Relaxed structures from a DFT study of the gas-phase addition OsO4 + SiH4 → OsO2(SiH3O)(OH)

They can include metastable forms and fragments. Learned potentials proposed many of the starting structures.

A free molecule (4 H, 4 O, 1 Os and 1 Si atoms, singlet), relaxed in ωB97X-D3(BJ):
10
pbc="F F F"
Os -1.026 0.074 1.017
O -0.203 1.404 2.054
H 0.633 1.639 1.608
O -0.996 -1.41 1.799
O -2.4 0.663 0.258
O 0.556 0.389 0
Si 0.802 -0.503 -1.389
H -0.332 -0.289 -2.322
H 2.072 -0.025 -1.983
H 0.892 -1.943 -1.041
